Relaxed structures: amorphous Fe63B20P10Ga7

A learned potential made each cell by melting and quenching, and DFT then relaxed it at 0 K.

A cell of the glass, with its volume free (B19Fe61Ga7P10), relaxed in r2SCAN:
97
Lattice="10.1141 0 0 0 10.1141 0 0 0 10.1141" pbc="T T T"
B 4.76 2.27 0.094
Fe 3.127 3.644 0.158
B 9.911 4.964 0.323
Fe 0.885 8.883 0.425
Fe 0.699 3.088 0.539
P 8.889 7.846 0.508
Fe 2.845 1.172 0.63
Fe 6.826 1.854 0.641
P 0.393 0.889 0.692
Fe 8.151 4.008 0.687
Fe 8.488 9.899 0.671
B 2.297 7.314 0.976
Fe 1.52 5.365 1.333
Fe 4.499 7.555 1.304
Ga 6.646 6.072 1.365
B 4.071 9.74 1.378
B 4.924 1.204 1.48
P 3.752 5.307 1.519
Fe 5.464 3.615 1.662
Fe 6.036 9.482 1.719
Fe 9.201 6.182 1.762
Fe 8.924 1.813 2.017
B 0.92 7.367 2.036
B 7.447 3.138 2.417
B 7.764 0.144 2.496
Fe 2.375 9.001 2.464
Fe 1.52 1.848 2.627
Fe 9.99 9.711 2.608
Fe 9.794 3.929 2.908
Fe 7.86 8.027 2.9
B 0.654 5.9 3.065
Fe 2.62 6.663 3.211
Fe 3.828 0.781 3.26
Fe 6.282 1.566 3.26
Fe 4.943 5.682 3.313
Fe 2.199 4.086 3.414
Fe 7.332 4.928 3.409
Ga 4.52 8.234 3.693
B 6.638 9.624 3.665
B 9.941 1.537 3.755
B 9.176 5.967 3.771
Ga 4.477 3.228 3.882
Fe 0.119 7.805 4.044
Fe 8.273 2.632 4.277
Fe 1.377 0.203 4.43
Fe 8.499 0.18 4.425
B 2.639 2.014 4.586
B 5.383 0.104 4.701
Fe 0.944 5.451 5.037
Fe 0.646 2.724 5.241
P 3.234 5.643 5.176
Fe 8.07 6.723 5.232
P 6.028 6.007 5.286
Fe 6.477 8.502 5.345
Ga 8.849 4.561 5.519
Fe 2.085 7.639 5.468
Fe 3.523 9.621 5.519
Fe 6.254 3.688 5.588
P 6.992 1.522 5.717
Fe 4.667 1.753 5.788
P 8.89 8.592 5.808
Fe 2.873 3.604 6.109
Fe 2.22 1.263 6.534
Fe 0.64 9.378 6.475
B 0.627 4.243 6.666
Fe 4.614 5.387 6.938
Ga 4.236 7.704 6.897
Fe 8.149 0.184 7.012
Fe 8.539 2.786 6.97
Fe 9.829 6.64 7.031
Fe 5.621 10.004 7.086
P 0.036 1.286 7.214
B 4.877 3.428 7.2
Fe 7.166 4.963 7.411
Fe 1.934 5.583 7.527
Ga 7.263 7.654 7.533
P 3.446 9.984 7.91
Fe 6.379 2.096 8.014
Fe 1.878 8.052 8.006
Fe 1.506 3.047 8.214
B 3.509 4.159 8.18
Fe 3.808 2.096 8.356
Fe 9.63 4.42 8.487
Fe 9.426 8.728 8.514
Fe 1.417 0.52 8.85
B 7.695 3.523 8.869
P 7.276 0.183 9.002
Ga 5.482 6.488 9.038
Fe 9.021 1.857 9.227
Fe 5.603 4.026 9.256
Fe 8.119 6.086 9.338
B 1.38 4.739 9.475
Fe 3.158 6.074 9.508
Fe 0.585 6.714 9.545
Fe 5.08 0.215 9.639
Fe 3.193 8.774 9.86
Fe 6.727 8.314 9.97

A cell of the glass, with its volume free (B21Fe65Ga7P10), relaxed in r2SCAN:
103
Lattice="10.3232 0 0 0 10.3232 0 0 0 10.3232" pbc="T T T"
Fe 4.025 0.039 0.111
P 1.527 5.148 0.096
B 4.981 6.379 0.086
Fe 0.96 7.491 0.101
Fe 0.858 3.02 0.3
Fe 4.886 2.357 0.362
Fe 9.61 0.982 0.611
P 2.72 1.768 0.643
Fe 7.12 6.66 0.593
Fe 7.367 2.222 0.924
P 8.123 4.531 0.934
Ga 5.617 8.698 0.9
Fe 7.902 9.711 1.103
Ga 5.006 4.592 1.222
Fe 2.976 6.347 1.374
B 0.896 9.052 1.467
B 9.851 2.601 1.776
Fe 2.986 8.866 1.845
Fe 1.187 0.812 1.93
Fe 2.741 3.694 1.896
Fe 0.032 4.965 1.908
Fe 9.607 7.802 1.901
Fe 5.739 0.618 1.968
B 9.745 9.792 2.158
Fe 5.127 6.857 2.332
B 1.284 7.347 2.354
Ga 7.397 7.6 2.828
Fe 3.357 1.15 2.878
Fe 5.293 2.976 2.998
Fe 8.539 3.63 3.001
P 7.258 1.75 3.243
Fe 9.458 1.1 3.293
Fe 4.984 9.06 3.292
Fe 0.859 2.98 3.37
Fe 4.096 5.091 3.445
Ga 6.615 5.237 3.577
Fe 1.765 5.4 3.555
Fe 0.939 9.152 3.563
B 10.018 4.621 4.047
Fe 10.29 6.765 4.092
Fe 2.768 7.645 4.078
Fe 8.844 8.979 4.112
B 3.151 9.884 4.116
B 4.707 6.949 4.442
Fe 5.271 1.075 4.45
Fe 3.037 3.071 4.487
Fe 1.432 0.93 4.606
P 6.598 9.502 4.833
Fe 6.902 3.214 4.941
B 4.8 3.857 5.026
Fe 7.813 0.873 5.18
Fe 6.646 7.347 5.241
Fe 8.402 5.093 5.278
P 9.805 0.214 5.515
Fe 9.592 2.786 5.508
B 1.575 6.55 5.467
Fe 3.364 5.558 5.606
Fe 4.441 8.978 5.589
B 2.395 9.449 5.64
Fe 1.056 4.453 5.663
P 8.931 7.193 5.858
B 1.639 2.444 6.046
Fe 0.608 8.472 5.982
Fe 3.38 1.053 6.064
B 4.719 6.971 6.209
Fe 5.797 5.169 6.269
Fe 5.303 2.571 6.546
B 7.227 2.001 6.643
Fe 8.096 9.09 6.781
Fe 6.065 0.176 6.899
Fe 2.79 7.627 6.859
Fe 3.255 3.643 6.976
Fe 1.075 0.542 7.085
Fe 7.456 3.842 7.448
Ga 9.573 4.99 7.444
Fe 8.731 1.101 7.669
Fe 7.414 6.476 7.664
Fe 5.455 8.222 7.658
Ga 1.916 5.573 7.849
Fe 0.848 3.235 7.85
Fe 3.423 9.759 7.898
B 4.523 1.118 7.962
B 5.258 4.089 7.979
Fe 9.651 7.493 8.054
Fe 4.47 6.035 8.181
P 1.283 8.6 8.206
B 4.488 2.695 8.541
Fe 2.64 1.777 8.709
Fe 6.498 1.928 8.71
B 5.369 10.092 8.823
P 0.346 1.445 9.044
Fe 7.224 8.984 9.11
Fe 9.581 9.655 9.106
B 6.044 6.994 9.211
Fe 8.816 3.047 9.405
Fe 3.345 4.156 9.491
Fe 6.451 4.779 9.494
B 7.945 0.783 9.714
Ga 3.425 7.954 9.665
Fe 9.645 5.472 9.841
Fe 1.624 9.978 9.995
P 8.915 7.688 10.137
B 6.249 0.452 10.255

A cell of the glass, with its volume free (B19Fe61Ga7P10), relaxed in r2SCAN:
97
Lattice="10.1618 0 0 0 10.1618 0 0 0 10.1618" pbc="T T T"
P 8.915 3.677 0.105
Fe 9.286 9.469 0.097
Fe 3.472 0.433 0.202
Fe 5.92 1.501 0.252
Fe 2.71 6.331 0.325
B 9.308 7.24 0.293
B 5.005 9.399 0.343
P 1.831 1.926 0.531
Fe 7.934 5.741 0.457
B 8.033 0.808 0.717
B 2.754 8.491 0.693
Fe 9.815 1.795 1.01
Fe 6.866 9.271 0.961
Fe 1.925 4.065 1.068
Fe 1.249 9.957 1.176
Fe 3.947 2.563 1.536
Fe 4.668 7.655 1.546
Fe 6.596 3.767 1.555
Fe 4.41 4.926 1.719
Fe 0.357 6.292 1.935
Fe 8.518 7.838 2.064
Fe 9.452 4.124 2.167
B 3.099 9.411 2.193
Fe 4.94 0.075 2.294
B 2.928 0.919 2.334
B 2.377 5.586 2.356
Fe 6.586 6.267 2.41
Fe 2.203 7.673 2.504
Fe 9.26 0.123 2.673
Ga 6.872 1.35 2.713
Fe 1.229 2.18 2.834
B 1.11 4.496 2.932
P 6.403 8.564 3.056
P 0.185 8.056 3.436
P 7.685 4.472 3.494
P 3.958 6.223 3.453
Fe 1.537 9.963 3.636
Fe 8.72 2.427 3.662
Fe 2.959 3.994 3.848
Fe 4.076 8.403 3.939
Ga 4.427 1.896 3.995
Fe 5.463 4.27 4.035
Fe 9.071 6.126 4.069
Fe 1.601 6.073 4.328
B 0.06 1.21 4.498
Fe 0.319 3.722 4.625
Fe 8.107 8.305 4.601
B 9.88 9.576 4.692
Fe 5.828 10.045 4.785
Fe 8.202 0.551 5.073
Fe 1.989 2.072 5.13
Ga 6.554 6.34 5.194
Fe 6.576 2.36 5.533
Ga 3.193 10.08 5.476
Fe 4.185 5.879 5.619
Fe 8.118 4.183 5.666
Fe 0.239 7.786 5.718
P 9.973 5.407 6.048
Ga 4.127 3.457 6.186
Fe 0.774 0.197 6.283
P 2.365 6.901 6.297
Fe 9.513 2.225 6.549
P 6.743 8.816 6.527
Fe 1.866 4.369 6.616
Fe 4.319 8.281 6.557
Fe 8.286 6.859 6.887
Fe 6.194 4.67 7.094
Fe 7.387 0.743 7.317
P 1.743 2.063 7.343
B 7.595 2.919 7.364
Fe 1.914 8.626 7.541
Fe 5.815 7.045 7.801
Ga 9.563 8.871 7.777
Fe 3.376 0.415 7.923
Ga 5.403 2.087 7.934
Fe 0.802 6.237 7.904
Fe 8.902 4.491 7.987
Fe 3.617 5.746 8.011
Fe 5.686 9.645 8.521
B 7.31 5.807 8.589
Fe 0.751 0.575 8.838
B 9.036 6.453 8.858
Fe 8.548 1.859 9.041
Fe 3.187 2.792 8.989
Fe 0.68 3.146 8.995
B 2.07 4.75 9.091
Fe 3.826 8.088 9.121
Fe 6.907 3.757 9.246
Fe 7.686 7.999 9.171
B 7.494 0.102 9.366
B 2.221 9.392 9.393
B 3.669 4.58 9.897
Fe 5.501 5.808 9.871
Fe 0.971 7.885 9.876
B 5.745 7.918 9.885
Fe 0.225 5.375 9.993
B 5.054 3.594 10.153

A cell of the glass, with its volume free (B21Fe65Ga7P10), relaxed in r2SCAN:
103
Lattice="10.3355 0 0 0 10.3355 0 0 0 10.3355" pbc="T T T"
Fe 3.058 5.509 0.005
B 10.194 2.709 0.08
Fe 2.6 2.992 0.069
P 10.163 7.146 0.177
Fe 0.539 4.747 0.375
B 5.868 5.853 0.393
B 3.07 7.456 0.519
Fe 1.633 8.964 0.592
Fe 8.887 1.111 0.773
Fe 4.475 8.921 0.855
Fe 6.666 2.252 1.136
Fe 4.84 3.983 1.159
Fe 6.732 10.084 1.202
B 2.069 1.037 1.474
Fe 6.77 7.6 1.496
Fe 9.228 8.728 1.533
B 0.376 0.11 1.575
Fe 8.783 3.753 1.559
Fe 1.374 6.743 1.799
Ga 4.425 0.715 1.902
Fe 4.399 6.484 1.884
Fe 0.531 2.536 2.026
Fe 9.222 6.188 2.033
Fe 6.791 5.266 2.154
Ga 2.535 4.501 2.253
P 3.05 8.368 2.457
B 8.084 1.91 2.564
B 1.203 0.677 3.047
Fe 2.762 1.986 3.124
P 4.708 2.855 3.131
Fe 0.873 8.937 3.053
Fe 9.365 0.5 3.151
P 7.659 9.235 3.222
Fe 5.334 8.686 3.286
Fe 6.787 3.286 3.416
Fe 0.338 4.678 3.398
B 5.832 6.603 3.439
B 8.398 4.94 3.514
Fe 7.775 7.115 3.811
Fe 4.581 5.004 3.886
Fe 2.565 6.796 4.013
Fe 8.967 3.035 4.124
Fe 2.842 9.909 4.113
Ga 10.322 7.014 4.258
Fe 7.168 0.831 4.365
Fe 0.695 2.083 4.529
B 0.554 0.014 4.563
Fe 2.628 3.972 4.823
Fe 6.791 5.186 5.009
B 9.211 1.183 5.173
Fe 9.222 9.201 5.179
Ga 4.901 10.063 5.303
Fe 4.881 2.363 5.357
Fe 5.141 7.002 5.41
B 3.465 5.805 5.565
Fe 1.326 8.649 5.605
Fe 6.931 8.767 5.57
Ga 2.658 1.546 5.683
P 0.537 3.925 5.727
Fe 9.072 5.299 5.664
B 8.363 7.254 5.718
Fe 7.137 2.77 5.867
B 3.122 7.591 6.014
Fe 1.429 5.968 6.147
Fe 4.873 4.5 6.396
Fe 0.413 0.556 6.51
Fe 8.083 0.523 6.736
Fe 9.318 2.79 6.843
Fe 9.998 7.431 7.025
Fe 3.004 9.782 7.004
B 9.499 9.45 7.327
Fe 5.666 0.808 7.389
B 1.908 7.749 7.357
Fe 5.046 8.439 7.354
B 5.682 2.883 7.452
Fe 7.473 6.919 7.537
B 5.527 6.217 7.584
Fe 3.501 6.32 7.611
Fe 3.606 2.533 7.744
Fe 7.136 4.416 7.742
P 7.184 9.169 7.838
B 7.427 2.204 7.853
Ga 9.569 5.158 8.129
P 1.821 1.146 8.166
P 2.567 4.498 8.36
Fe 0.866 9.289 8.509
Fe 9.517 0.918 8.649
Fe 0.815 3.129 8.552
Fe 4.82 4.491 8.931
Fe 1.219 6.519 8.917
B 6.415 5.868 9.037
Fe 3.048 8.338 9.006
Fe 7.182 0.76 9.334
Fe 8.801 8.675 9.328
P 5.263 9.653 9.307
Fe 8.557 3.159 9.362
Fe 4.965 7.197 9.575
Ga 4.986 2.044 9.727
Fe 3.218 0.308 9.789
Fe 8.128 6.218 10.098
Fe 0.991 1.091 10.204
P 6.87 4.179 10.282
B 10.104 9.894 10.303
